Relaxed structures from a DFT study of a Ge dangling bond (backed by two Si and one Ge) near the interface of SiO2 on relaxed Si0.5Ge0.5(001)

They can include metastable forms and reference structures, such as a clean host or a free molecule. Learned potentials proposed many of the starting structures, and made any amorphous part.

A periodic cell (Ge94H7O144Si178, charge +1), relaxed in HSE06:
423
Lattice="11.1006 11.1006 0 -11.1006 11.1006 0 0.0499 0.6202 30.3851" pbc="T T T"
O -0.675 16.657 0.125
O -0.567 5.621 0.18
O -0.151 0.368 0.339
O -0.144 11.442 0.344
O -5.723 9.182 0.419
O 5.346 9.161 0.415
O 3.525 10.924 0.464
O -7.557 10.955 0.462
Ge -4.463 12.258 0.519
Ge 6.637 12.253 0.529
Ge 1.679 18.42 0.483
Si 4.727 4.774 0.705
Ge 1.365 7.056 0.747
Si 4.698 15.891 0.719
Si 0.969 1.47 0.786
Si -4.479 6.308 0.752
Si -1.202 10.294 0.818
Si 9.931 10.275 0.81
Si 0.961 12.566 0.796
Si -4.466 17.403 0.757
Si -1.532 4.49 0.932
Si -1.577 15.56 0.906
Si -5.253 8.304 1.724
Si 5.862 8.304 1.716
Si -8.391 11.424 1.824
Si 2.712 11.43 1.828
Ge -5.469 14.021 1.93
Ge 5.625 14.029 1.92
Si 2.85 16.845 1.885
Ge 0.104 19.665 1.928
Si 2.916 5.687 1.962
Ge 0.02 8.617 2.044
Si 8.236 11.268 2.048
Ge -0.105 3.038 2.109
Si -2.883 11.283 2.064
Ge -0.12 14.144 2.097
Si -2.901 5.657 2.331
Si -2.89 16.755 2.335
Ge -6.877 7.195 3.232
Ge 4.25 7.223 3.258
Si -4.121 9.742 3.304
Si 6.992 9.743 3.3
Si -9.567 9.896 3.295
Si 1.556 9.917 3.329
Ge -6.984 12.695 3.298
Ge 4.122 12.7 3.3
Si 1.459 15.48 3.306
Si 1.443 4.359 3.364
Ge -1.414 7.16 3.449
Ge -1.366 18.288 3.364
Ge -1.506 1.584 3.459
Ge -1.503 12.694 3.459
Si -4.156 15.269 3.544
Si 6.941 15.262 3.544
Ge -5.566 11.186 4.647
Ge 5.54 11.183 4.639
Ge 0.043 0.13 4.688
Si 2.798 2.983 4.746
Ge -5.585 5.687 4.725
Ge 5.522 5.678 4.74
Si -8.248 8.541 4.706
Si 2.855 8.54 4.731
Ge 0.034 11.243 4.704
Si 2.782 14.101 4.717
Ge 0.039 16.818 4.719
Ge 0.04 5.714 4.765
Si 8.369 8.53 4.777
Si -2.765 8.55 4.817
Si -2.775 2.924 4.931
Si -2.776 14.028 4.935
Ge 1.426 1.556 6.111
Ge -4.124 7.071 6.131
Ge 1.469 7.133 6.125
Si -6.943 9.889 6.117
Si -1.371 9.903 6.145
Si 4.169 9.896 6.125
Si 9.731 9.897 6.128
Ge 1.436 12.67 6.106
Si 4.116 15.448 6.134
Ge -4.103 18.181 6.116
Ge 1.466 18.229 6.097
Si -1.376 4.342 6.178
Si 4.12 4.348 6.152
Ge -4.167 12.56 6.161
Ge 6.934 12.557 6.159
Si -1.365 15.458 6.157
Ge 0.038 2.967 7.531
Si -2.755 5.691 7.538
Si 2.778 5.699 7.536
Ge -5.531 8.531 7.502
Ge 0.032 8.534 7.527
Ge 5.583 8.526 7.495
Si -8.304 11.241 7.507
Si -2.747 11.219 7.542
Si 2.796 11.248 7.505
Si 8.357 11.212 7.532
Ge -5.552 14.057 7.511
Ge 0.036 14.077 7.521
Ge 5.544 14.059 7.5
Si -2.749 16.79 7.529
Si 2.774 16.801 7.519
Ge 0.037 19.629 7.511
Si 1.433 4.331 8.915
Ge -1.401 7.112 8.915
Ge 4.16 7.116 8.89
Si -9.654 9.883 8.907
Si -4.112 9.868 8.904
Si 1.45 9.891 8.912
Si 6.992 9.868 8.901
Ge 9.709 12.647 8.904
Ge -6.964 12.658 8.915
Ge -1.388 12.657 8.903
Ge 4.138 12.661 8.913
Si -4.109 15.411 8.895
Si 1.435 15.435 8.906
Si 6.984 15.407 8.895
Ge -1.398 18.215 8.906
Ge 4.149 18.213 8.888
Ge 0.006 5.671 10.295
Si -2.782 8.519 10.291
Si 2.803 8.515 10.293
Si 8.323 8.518 10.287
Ge -5.51 11.25 10.291
Ge 0.039 11.251 10.305
Ge 5.592 11.25 10.286
Si -8.308 14.083 10.297
Si -2.743 14.062 10.286
Si 2.791 14.086 10.293
Si 8.355 14.059 10.284
Ge -5.532 16.787 10.269
Ge 0.007 16.772 10.288
Ge 5.564 16.787 10.267
Si 2.799 19.613 10.293
Ge 0.04 22.346 10.305
Si -1.414 9.879 11.641
Si -1.414 20.977 11.642
Si -1.404 4.306 11.684
Ge -4.138 7.1 11.679
Ge 1.442 7.069 11.671
Si -6.927 9.88 11.655
Si 4.176 9.882 11.655
Ge -9.651 12.688 11.707
Ge -4.091 12.675 11.699
Ge 1.451 12.693 11.706
Ge 7.009 12.673 11.699
Si -6.948 15.443 11.666
Si -1.401 15.41 11.683
Si 4.151 15.443 11.666
Ge -4.134 18.202 11.679
Ge 1.44 18.168 11.671
Si -2.782 5.666 13.035
Ge -0.03 8.48 12.989
Si -8.246 11.259 13.033
Si 2.856 11.261 13.031
Si -2.779 16.768 13.036
Ge -0.03 19.579 12.991
Ge 0.026 3 13.118
Si 2.781 5.642 13.088
Ge -5.568 8.506 13.082
Ge 5.535 8.507 13.082
Si -2.724 11.237 13.064
Si 8.377 11.236 13.063
Ge -5.5 14.148 13.06
Ge 0.027 14.104 13.119
Ge 5.599 14.147 13.059
Si 2.779 16.742 13.088
Si 1.399 9.882 14.26
Si 1.399 20.98 14.261
Ge -1.39 7.002 14.411
Si -4.071 9.837 14.407
Si 7.031 9.837 14.409
Ge -6.84 12.679 14.428
Ge 4.261 12.679 14.428
Ge -1.388 18.102 14.415
Ge 4.069 7.097 14.472
Ge -1.395 12.674 14.481
Ge 9.706 12.672 14.481
Si -4.158 15.544 14.509
Si 6.942 15.543 14.509
Ge 4.068 18.197 14.473
Si 1.456 4.315 14.562
Si 1.457 15.416 14.565
Si 2.614 8.529 15.729
Si 2.613 19.628 15.733
Si -2.72 8.456 15.766
Ge -5.383 11.235 15.807
Ge 0.095 11.209 15.761
Ge 5.718 11.234 15.807
Si -2.781 14.134 15.811
Si 8.32 14.133 15.81
Si -2.719 19.557 15.768
Ge 0.095 22.308 15.761
Si -8.27 13.968 15.892
Si 2.832 13.967 15.893
Ge 0.048 5.734 15.962
Ge 5.517 5.839 15.959
Ge 0.05 16.834 15.965
Ge 5.516 16.939 15.959
Si -0.913 9.407 16.938
Ge -7.351 10.259 16.862
Ge 3.75 10.259 16.862
Si -0.911 20.506 16.941
Si -9.083 11.952 16.965
Si 2.019 11.951 16.967
Si 0.819 7.754 17.084
Si 0.82 18.853 17.091
Si -3.973 12.662 17.155
Si 7.129 12.661 17.155
Si -6.88 15.361 17.241
Si 4.222 15.36 17.243
Ge -1.275 4.15 17.329
Si -4.146 7.309 17.266
Si 6.957 7.309 17.267
Ge -1.274 15.25 17.331
H -0.286 3.077 17.803
H -0.286 14.175 17.804
O -2.747 12.035 18.079
O 8.353 12.032 18.079
O -3.452 6.189 18.208
O -3.448 17.29 18.209
O -4.718 8.446 18.313
O 6.383 8.445 18.314
H -7.163 9.875 18.323
H 3.938 9.872 18.323
O 3.274 5.069 18.357
Si -5.617 13.732 18.404
Si 5.485 13.731 18.404
O 3.276 16.168 18.359
O -1.315 9.849 18.476
O -1.312 20.95 18.479
O -9.283 11.855 18.622
O 1.821 11.853 18.625
O 1.036 7.66 18.733
O 1.037 18.758 18.74
O -6.791 12.656 18.803
O 4.313 12.654 18.805
Si -2.3 5.451 19.06
Si -2.298 16.55 19.062
Si -2.197 10.998 19.188
Si 8.905 10.998 19.19
O 0.876 5.198 19.519
O 0.877 16.294 19.518
O 2.22 3.009 19.622
Si 2.357 4.588 19.604
O -1.274 6.592 19.603
Si -8.224 12.656 19.55
Si 2.881 12.653 19.552
O 2.224 14.107 19.624
Si 2.359 15.686 19.606
O -1.272 17.689 19.61
Si 0.324 6.689 19.813
Si -4.552 9.087 19.791
Si 6.551 9.085 19.792
O -3.515 10.318 19.838
O 7.588 10.315 19.84
O -4.952 14.206 19.802
O 6.152 14.205 19.802
Si 0.326 17.785 19.821
O -5.999 9.61 20.323
O 5.106 9.611 20.326
O -1.257 11.755 20.287
O 9.843 11.757 20.289
O -3.005 4.759 20.351
O -3.005 15.856 20.351
O -4.039 7.973 20.866
O 7.062 7.966 20.864
Si -4.439 15.298 20.855
Si 6.663 15.298 20.854
O -5.554 16.465 20.924
O 5.546 16.462 20.925
O 2.965 5.011 21.028
O -7.954 12.129 21.037
O 3.152 12.127 21.039
O 2.965 16.111 21.03
O 3.896 7.419 21.106
O 3.897 18.518 21.111
O 0.661 7.146 21.321
O 0.667 18.231 21.33
Si 4.177 5.9 21.57
Si -6.785 8.909 21.562
Si 4.32 8.908 21.563
Si 4.178 16.998 21.575
Si -0.691 11.396 21.767
Si 10.407 11.389 21.767
O -8.082 9.735 22.022
O 3.026 9.734 22.029
O -1.187 9.886 22.012
O -10.196 11.409 22.033
O 0.908 11.402 22.027
O -1.179 20.973 21.998
Si -8.598 11.261 22.223
Si 2.505 11.259 22.224
O -4.278 14.554 22.266
O 6.825 14.555 22.267
Si -4.275 7.967 22.469
Si 6.831 7.958 22.468
O -5.683 8.735 22.759
O 5.422 8.725 22.759
O -1.354 12.38 22.849
Si 0.517 6.898 22.904
O 9.728 12.356 22.855
Si 0.526 17.994 22.916
O -4.289 6.459 23.029
O -4.281 17.553 23.033
O -0.117 5.455 23.246
O 4.166 5.784 23.183
O 4.167 16.878 23.186
O -3.103 8.686 23.264
O 8.005 8.681 23.257
O -0.108 16.557 23.275
Si -1.564 20.201 23.348
Si -1.571 9.104 23.355
O 1.933 7.049 23.65
O -0.505 7.94 23.563
O -0.494 19.043 23.566
O -8.056 11.75 23.666
O 3.038 11.752 23.67
O 1.944 18.15 23.658
Si -4.593 14.139 23.788
Si 6.502 14.141 23.787
O -5.989 13.354 23.92
O 5.109 13.351 23.915
O -1.372 3.462 24.155
Si -1.874 13.075 24.201
Si 9.221 13.058 24.207
O -1.39 14.585 24.168
Si 3.182 6.321 24.35
O -3.482 13.076 24.273
O 7.614 13.085 24.282
Si 3.189 17.417 24.359
Si -1.042 4.977 24.477
Si -3.98 5.911 24.522
Si -1.037 16.092 24.51
Si -3.974 17.012 24.529
O -1.525 21.122 24.637
O -2.38 5.852 24.672
O -1.528 10.014 24.653
Si -7.099 12.51 24.727
Si 4 12.511 24.728
O -4.569 15.509 24.671
O 6.517 15.513 24.667
O -2.375 16.974 24.693
O 2.735 5.061 25.238
O 3.924 7.394 25.296
O 2.744 16.159 25.251
O 3.939 18.486 25.302
O -8.009 13.578 25.516
O 3.099 13.578 25.525
O -4.59 6.96 25.602
O -1.305 12.384 25.55
O 9.775 12.371 25.564
O -4.606 18.056 25.602
O -6.433 11.519 25.838
O 4.664 11.517 25.838
O -0.244 5.071 25.875
Si -0.963 10.845 25.868
Si 10.132 10.829 25.872
O -0.242 16.177 25.905
O 0.636 10.634 26.021
O 0.635 21.745 26.014
Si 3.143 3.894 26.261
Si -5.922 7.565 26.321
Si 5.165 7.567 26.315
Si 3.154 14.994 26.274
O -5.857 9.124 26.761
O 5.237 9.123 26.761
O -6.526 15.272 26.952
O 4.591 15.27 26.959
Si -6.618 10.517 27.108
Si 4.484 10.519 27.11
O 9.453 10.249 27.224
O -1.649 10.301 27.235
O -8.208 10.278 27.303
O 2.893 10.278 27.315
Si -0.519 5.001 27.446
Si -9.677 10.897 27.405
Si 1.425 10.899 27.411
O 2.116 3.861 27.483
O 2.135 14.95 27.501
Si -0.507 16.125 27.485
O 4.937 6.688 27.657
O -9.736 12.474 27.692
O 1.344 12.471 27.699
O 4.97 17.784 27.663
O -1.999 5.553 27.818
O -2.009 16.634 27.831
O -0.318 3.498 28.037
O 0.548 6.023 28.149
O -0.308 14.609 28.061
Si -5.966 16.244 28.105
Si 5.149 16.24 28.117
O 0.554 17.136 28.186
Si 1.16 2.849 28.268
Si 1.163 13.952 28.281
O -4.421 15.809 28.278
O 6.697 15.8 28.302
O -6.102 11.125 28.54
O 4.997 11.124 28.543
Si -0.961 9.718 28.567
O 0.613 10.135 28.593
Si -0.957 20.795 28.574
O 0.606 21.256 28.587
O -0.933 8.107 28.675
O -0.907 19.199 28.733
Si -3.125 5.403 28.968
Si -3.14 16.491 28.969
Si 0.116 7.053 29.293
Si 0.151 18.143 29.387
O 4.388 4.989 29.537
O 4.399 16.085 29.543
O -3.664 17.889 29.649
O -3.641 6.798 29.654
H -3.684 13.405 29.675
H 7.401 13.405 29.676
O 1.554 2.844 29.827
O -1.774 10.288 29.831
O 9.325 10.316 29.814
O 1.567 13.918 29.837
O -2.441 4.486 30.136
Si -6.054 11.248 30.176
Si 5.039 11.241 30.181
O -2.534 15.54 30.152
H 2.764 20.035 30.346

A periodic cell (Ge94H7O144Si178, net moment 1 μB), relaxed in HSE06:
423
Lattice="11.1006 11.1006 0 -11.1006 11.1006 0 0.0499 0.6202 30.3851" pbc="T T T"
O -0.672 5.55 0.125
O -0.666 16.656 0.143
O -0.147 0.357 0.348
O -0.152 11.462 0.346
O -5.722 9.18 0.422
O 5.359 9.167 0.423
Ge 1.695 7.34 0.51
O 3.532 10.941 0.466
O -7.554 10.953 0.469
Ge 6.638 12.248 0.531
Ge -4.454 12.259 0.533
Ge 1.686 18.421 0.503
Si 4.704 4.792 0.722
Si 4.7 15.889 0.724
Si 0.966 1.468 0.795
Si -4.479 6.299 0.765
Si -1.174 10.276 0.825
Si 9.929 10.273 0.823
Si 0.963 12.57 0.795
Si -4.475 17.402 0.764
Si -1.575 4.457 0.915
Si -1.576 15.559 0.919
Si -5.246 8.302 1.725
Si 5.851 8.299 1.727
Si -8.388 11.428 1.83
Si 2.706 11.423 1.83
Si 2.865 5.748 1.894
Ge 0.103 8.567 1.941
Ge -5.473 14.03 1.926
Ge 5.627 14.026 1.923
Si 2.855 16.841 1.896
Ge 0.103 19.663 1.942
Ge -0.115 3.041 2.103
Si -2.867 11.268 2.062
Si 8.234 11.267 2.058
Ge -0.117 14.141 2.105
Si -2.896 5.651 2.339
Si -2.896 16.753 2.341
Ge -6.872 7.194 3.238
Ge 4.234 7.194 3.244
Si 1.459 4.379 3.316
Si -4.113 9.739 3.306
Si 6.988 9.739 3.303
Si -9.565 9.899 3.302
Si 1.534 9.9 3.305
Ge -6.98 12.7 3.301
Ge 4.118 12.697 3.297
Si 1.459 15.478 3.314
Ge -1.376 7.182 3.376
Ge -1.37 18.284 3.371
Ge -1.501 1.585 3.46
Ge -1.501 12.685 3.464
Si 6.94 15.264 3.547
Si -4.16 15.266 3.55
Ge -5.563 11.184 4.643
Ge 5.537 11.183 4.64
Ge 0.043 0.131 4.694
Si 2.785 2.998 4.725
Ge 0.04 5.717 4.724
Ge 5.518 5.684 4.737
Si -8.245 8.54 4.709
Si 2.856 8.54 4.709
Ge 0.043 11.232 4.697
Si 2.784 14.097 4.722
Ge 0.039 16.817 4.724
Ge 5.517 16.785 4.731
Si -2.737 8.531 4.787
Si 8.367 8.529 4.783
Si -2.774 2.924 4.931
Si -2.774 14.025 4.933
Ge 1.434 1.562 6.103
Si 4.116 4.346 6.142
Ge -4.108 7.074 6.117
Ge 1.467 7.128 6.101
Si -6.939 9.89 6.117
Si -1.369 9.897 6.134
Si 4.163 9.89 6.117
Si 9.732 9.896 6.13
Ge 1.434 12.664 6.103
Si 4.116 15.447 6.138
Ge -4.105 18.175 6.117
Ge 1.467 18.228 6.1
Si -1.366 4.353 6.158
Ge -4.165 12.557 6.159
Ge 6.935 12.556 6.157
Si -1.366 15.454 6.159
Ge 0.039 2.973 7.518
Si -2.749 5.688 7.529
Si 2.774 5.7 7.524
Ge -5.521 8.527 7.492
Ge 0.038 8.528 7.514
Ge 5.581 8.527 7.49
Si -8.304 11.243 7.502
Si -2.744 11.212 7.535
Si 2.797 11.244 7.501
Si 8.357 11.212 7.532
Ge -5.554 14.057 7.503
Ge 0.039 14.074 7.519
Ge 5.547 14.058 7.5
Si -2.748 16.789 7.53
Si 2.774 16.8 7.522
Ge 0.037 19.628 7.513
Si -4.111 4.307 8.89
Si 1.434 4.332 8.908
Ge -1.398 7.112 8.907
Ge 4.157 7.115 8.882
Si -9.652 9.885 8.905
Si -4.11 9.866 8.9
Si 1.45 9.886 8.905
Si 6.991 9.866 8.899
Ge -6.963 12.658 8.911
Ge -1.388 12.653 8.897
Ge 4.139 12.658 8.91
Ge 9.712 12.653 8.896
Si -4.111 15.408 8.891
Si 1.434 15.433 8.908
Ge -1.397 18.213 8.907
Ge 4.156 18.214 8.883
Ge 0.007 5.671 10.289
Si -2.778 8.517 10.286
Si 2.803 8.513 10.289
Si 8.322 8.517 10.286
Ge -5.509 11.249 10.286
Ge 0.04 11.248 10.3
Ge 5.592 11.25 10.285
Si -8.308 14.084 10.292
Si -2.743 14.06 10.282
Si 2.793 14.084 10.292
Si 8.358 14.06 10.281
Ge -5.534 16.787 10.264
Ge 0.007 16.771 10.289
Ge 5.567 16.787 10.263
Si 2.803 19.613 10.29
Ge 0.04 22.349 10.3
Si -1.413 9.878 11.638
Si -1.413 20.978 11.638
Si -1.402 4.308 11.681
Ge -4.136 7.099 11.676
Ge 1.442 7.068 11.667
Si -6.925 9.881 11.653
Si 4.176 9.881 11.653
Ge -9.649 12.689 11.704
Ge -4.09 12.673 11.695
Ge 1.452 12.689 11.704
Ge 7.011 12.673 11.695
Si -6.948 15.443 11.663
Si -1.402 15.409 11.682
Si 4.153 15.443 11.663
Ge -4.136 18.2 11.676
Ge 1.442 18.168 11.668
Si -2.78 5.667 13.035
Ge -0.028 8.48 12.987
Si -8.245 11.259 13.031
Si 2.856 11.259 13.031
Si -2.78 16.768 13.035
Ge -0.028 19.58 12.987
Ge 0.028 3.001 13.116
Si 2.781 5.642 13.086
Ge -5.566 8.506 13.081
Ge 5.535 8.507 13.08
Si -2.723 11.236 13.061
Si 8.378 11.236 13.061
Ge -5.5 14.147 13.056
Ge 0.028 14.102 13.116
Ge 5.601 14.147 13.056
Si 2.781 16.743 13.086
Si 1.399 9.88 14.26
Si 1.399 20.981 14.26
Ge -1.388 7.005 14.412
Si -4.069 9.838 14.408
Si 7.032 9.838 14.408
Ge -6.839 12.68 14.426
Ge 4.262 12.68 14.426
Ge -1.388 18.105 14.412
Ge 4.068 7.098 14.471
Ge -1.394 12.672 14.479
Ge 9.707 12.672 14.479
Si -4.158 15.543 14.507
Si 6.943 15.543 14.507
Ge 4.068 18.198 14.471
Si 1.456 4.316 14.562
Si 1.457 15.417 14.562
Si 2.613 8.527 15.732
Si 2.613 19.628 15.732
Si -2.718 8.459 15.769
Ge -5.381 11.235 15.807
Ge 0.096 11.209 15.761
Ge 5.72 11.235 15.807
Si -2.781 14.132 15.808
Si 8.319 14.132 15.809
Si -2.718 19.56 15.769
Ge 0.096 22.309 15.761
Si -8.269 13.968 15.891
Si 2.832 13.968 15.891
Ge 0.049 5.735 15.963
Ge 5.516 5.839 15.956
Ge 0.049 16.836 15.963
Ge 5.517 16.939 15.956
Si -0.911 9.41 16.945
Ge -7.35 10.259 16.861
Ge 3.75 10.26 16.86
Si -0.911 20.51 16.945
Si -9.082 11.952 16.965
Si 2.019 11.952 16.965
Si 0.819 7.754 17.092
Si 0.819 18.854 17.092
Si -3.972 12.663 17.157
Si 7.129 12.663 17.158
Si -6.879 15.362 17.239
Si 4.221 15.362 17.239
Ge -1.276 4.15 17.327
Si -4.146 7.31 17.264
Si 6.955 7.311 17.264
Ge -1.276 15.251 17.327
H -0.288 3.077 17.804
H -0.289 14.178 17.804
O -2.749 12.039 18.09
O 8.351 12.039 18.09
O -3.453 6.191 18.209
O -3.453 17.292 18.208
O -4.72 8.447 18.312
O 6.381 8.448 18.311
H -7.164 9.876 18.323
H 3.937 9.877 18.323
O 3.274 5.069 18.356
Si -5.617 13.734 18.403
Si 5.483 13.733 18.403
O 3.275 16.17 18.356
O -1.309 9.859 18.483
O -1.309 20.959 18.483
O -9.279 11.853 18.624
O 1.821 11.854 18.624
O 1.035 7.656 18.741
O 1.036 18.757 18.741
O -6.788 12.655 18.803
O 4.313 12.654 18.803
Si -2.302 5.449 19.059
Si -2.302 16.55 19.058
Si -2.196 11.003 19.198
Si 8.904 11.002 19.198
O 0.874 5.191 19.514
O 0.874 16.291 19.513
O 2.224 3.007 19.622
Si 2.357 4.586 19.602
O -1.274 6.588 19.605
Si -8.22 12.653 19.551
Si 2.881 12.653 19.551
O 2.225 14.108 19.623
Si 2.358 15.686 19.602
O -1.274 17.689 19.605
Si 0.323 6.681 19.818
Si -4.553 9.086 19.791
Si 6.547 9.085 19.79
O -3.513 10.314 19.842
O 7.587 10.314 19.843
O -4.956 14.209 19.803
O 6.144 14.209 19.804
Si 0.323 17.781 19.818
O -3.009 4.758 20.349
O -5.999 9.613 20.323
O 5.102 9.612 20.323
O -1.265 11.762 20.302
O 9.836 11.762 20.303
O -3.009 15.858 20.349
O -4.046 7.966 20.862
O 7.054 7.965 20.861
Si -4.442 15.302 20.855
Si 6.658 15.302 20.855
O -5.557 16.468 20.925
O 5.543 16.468 20.926
O 2.962 5.012 21.026
O -7.948 12.13 21.038
O 3.153 12.129 21.038
O 2.962 16.114 21.026
O 3.89 7.421 21.1
O 3.89 18.523 21.101
O 0.66 7.122 21.329
O 0.661 18.222 21.329
Si 4.173 5.903 21.571
Si -6.787 8.911 21.56
Si 4.313 8.909 21.559
Si 4.173 17.004 21.571
Si -0.692 11.401 21.781
Si 10.409 11.4 21.781
O -8.082 9.738 22.023
O 3.019 9.737 22.023
O -1.175 9.885 22.015
O -10.192 11.419 22.032
O 0.909 11.417 22.03
O -1.172 20.984 22.012
Si -8.595 11.265 22.226
Si 2.505 11.264 22.226
O -4.277 14.558 22.266
O 6.823 14.558 22.267
Si -4.277 7.963 22.467
Si 6.824 7.962 22.466
O -5.687 8.728 22.756
O 5.413 8.726 22.756
Si 0.514 6.883 22.915
O -1.357 12.374 22.872
O 9.742 12.37 22.873
Si 0.515 17.983 22.915
O -4.282 6.458 23.032
O -4.28 17.558 23.032
O 4.161 5.789 23.181
O -3.107 8.696 23.25
O 7.994 8.697 23.248
O 4.161 16.891 23.182
O -0.116 5.443 23.273
O -0.112 16.543 23.275
Si -1.572 9.1 23.354
Si -1.571 20.2 23.351
O -0.516 7.926 23.556
O -0.517 19.026 23.555
O 1.93 7.048 23.656
O -8.055 11.751 23.67
O 3.044 11.751 23.67
O 1.931 18.152 23.656
Si -4.597 14.145 23.788
Si 6.502 14.144 23.789
O -5.987 13.348 23.912
O 5.113 13.346 23.912
O -1.348 3.459 24.218
Si -1.871 13.065 24.231
Si 9.228 13.063 24.232
O -1.348 14.563 24.219
O -3.479 13.096 24.28
O 7.62 13.096 24.282
Si 3.182 6.321 24.357
Si 3.182 17.425 24.357
Si -1.032 4.984 24.522
Si -3.981 5.913 24.529
Si -1.03 16.086 24.523
Si -3.979 17.014 24.529
O -2.383 5.847 24.685
O -1.529 10.002 24.653
Si -7.095 12.512 24.732
Si 4.003 12.513 24.732
O -4.589 15.516 24.666
O 6.508 15.516 24.666
O -2.381 16.95 24.686
O -1.527 21.102 24.65
O 2.74 5.059 25.242
O 2.74 16.163 25.244
O 3.929 7.395 25.295
O 3.929 18.498 25.295
O -8 13.584 25.518
O 3.098 13.587 25.515
O -4.601 6.966 25.598
O -1.34 12.353 25.581
O 9.759 12.351 25.582
O -4.601 18.066 25.597
O -6.428 11.523 25.841
O 4.667 11.524 25.843
O -0.237 5.117 25.912
Si -0.975 10.814 25.887
Si 10.126 10.812 25.886
O -0.235 16.218 25.913
O 0.629 10.634 26.022
O 0.63 21.735 26.02
Si 3.151 3.897 26.272
Si -5.933 7.571 26.32
Si 5.167 7.57 26.319
Si 3.149 15 26.271
O -5.865 9.129 26.76
O 5.235 9.129 26.757
O -6.516 15.277 26.955
O 4.583 15.277 26.955
Si -6.618 10.525 27.116
Si 4.479 10.522 27.116
O -1.651 10.238 27.239
O 9.45 10.23 27.237
O -8.21 10.295 27.305
O 2.888 10.288 27.305
Si -9.682 10.907 27.41
Si 1.418 10.906 27.411
O 2.13 3.858 27.495
Si -0.501 5.042 27.493
O 2.128 14.96 27.494
Si -0.501 16.14 27.495
O 4.948 6.689 27.657
O -9.756 12.484 27.679
O 1.351 12.484 27.68
O 4.948 17.789 27.657
O -2.002 5.549 27.841
O -2.002 16.649 27.839
O -0.311 14.615 28.049
O -0.309 3.52 28.052
Si -5.956 16.247 28.115
Si 5.144 16.246 28.115
O 0.567 6.045 28.195
O 0.565 17.137 28.206
Si 1.16 2.857 28.277
Si 1.159 13.957 28.276
O -4.409 15.814 28.273
O 6.691 15.812 28.271
O -6.1 11.128 28.546
O 4.996 11.123 28.547
Si -0.955 9.696 28.593
O 0.606 10.166 28.598
Si -0.954 20.791 28.591
O 0.606 21.263 28.594
O -0.897 8.101 28.747
O -0.895 19.197 28.751
Si -3.136 5.393 28.978
Si -3.135 16.496 28.977
Si 0.16 7.046 29.402
Si 0.161 18.143 29.41
O 4.404 4.989 29.544
O 4.403 16.09 29.544
O -3.666 6.787 29.658
H -3.682 13.402 29.682
H 7.403 13.39 29.676
O -3.662 17.891 29.658
O 1.564 2.823 29.831
O -1.778 10.314 29.829
O 9.325 10.312 29.826
O 1.561 13.926 29.832
O -2.529 4.438 30.156
Si 5.039 11.24 30.188
Si -6.048 11.252 30.186
O -2.524 15.543 30.155
H 2.766 20.04 30.363
